Relaxed crystal structures

LaNiPH2 (P63/mmc), relaxed in r2SCAN:
{"group": "P6_3/mmc", "cell": {"a": 4.084, "c": 8.553}, "sites": [["La", "2a", 0, 0, 0], ["Ni", "2c", "1/3", "2/3", 0.25], ["P", "2d", "1/3", "2/3", 0.75], ["H", "4f", "1/3", "2/3", 0.0693]]}

Ni2P (P-62m), relaxed in r2SCAN:
{"group": "P-62m", "cell": {"a": 5.809, "c": 3.353}, "sites": [["Ni", "3f", 0.2588, 0, 0], ["Ni", "3g", 0.5992, 0, 0.5], ["P", "1b", 0, 0, 0.5], ["P", "2c", "1/3", "2/3", 0]]}

Ni3H4 (Pm-3m), relaxed in r2SCAN:
{"group": "Pm-3m", "cell": {"a": 3.553}, "sites": [["Ni", "3c", 0, 0.5, 0.5], ["H", "1b", 0.5, 0.5, 0.5], ["H", "3d", 0.5, 0, 0]]}

NiH (P63/mmc), relaxed in r2SCAN:
{"group": "P6_3/mmc", "cell": {"a": 2.583, "c": 4.305}, "sites": [["Ni", "2c", "1/3", "2/3", 0.25], ["H", "2a", 0, 0, 0]]}

Ni4H5 (R-3m), relaxed in r2SCAN:
{"group": "R-3m", "cell": {"a": 2.657, "c": 26.423}, "sites": [["Ni", "6c", 0, 0, 0.1213], ["Ni", "6c", 0, 0, 0.2935], ["H", "3a", 0, 0, 0], ["H", "6c", 0, 0, 0.4087], ["H", "6c", 0, 0, 0.1886]]}

Ni2H3 (P-3m1), relaxed in r2SCAN:
{"group": "P-3m1", "cell": {"a": 2.713, "c": 4.522}, "sites": [["Ni", "2d", "1/3", "2/3", 0.2406], ["H", "1a", 0, 0, 0], ["H", "2d", "1/3", "2/3", 0.6275]]}

Ni3H5 (R-3m), relaxed in r2SCAN:
{"group": "R-3m", "cell": {"a": 2.753, "c": 20.659}, "sites": [["Ni", "3a", 0, 0, 0], ["Ni", "6c", 0, 0, 0.2193], ["H", "3b", 0, 0, 0.5], ["H", "6c", 0, 0, 0.0882], ["H", "6c", 0, 0, 0.3014]]}

LaNi2P2 (I4/mmm), relaxed in r2SCAN:
{"group": "I4/mmm", "cell": {"a": 3.903, "c": 10.522}, "sites": [["La", "2a", 0, 0, 0], ["Ni", "4d", 0, 0.5, 0.25], ["P", "4e", 0, 0, 0.3559]]}
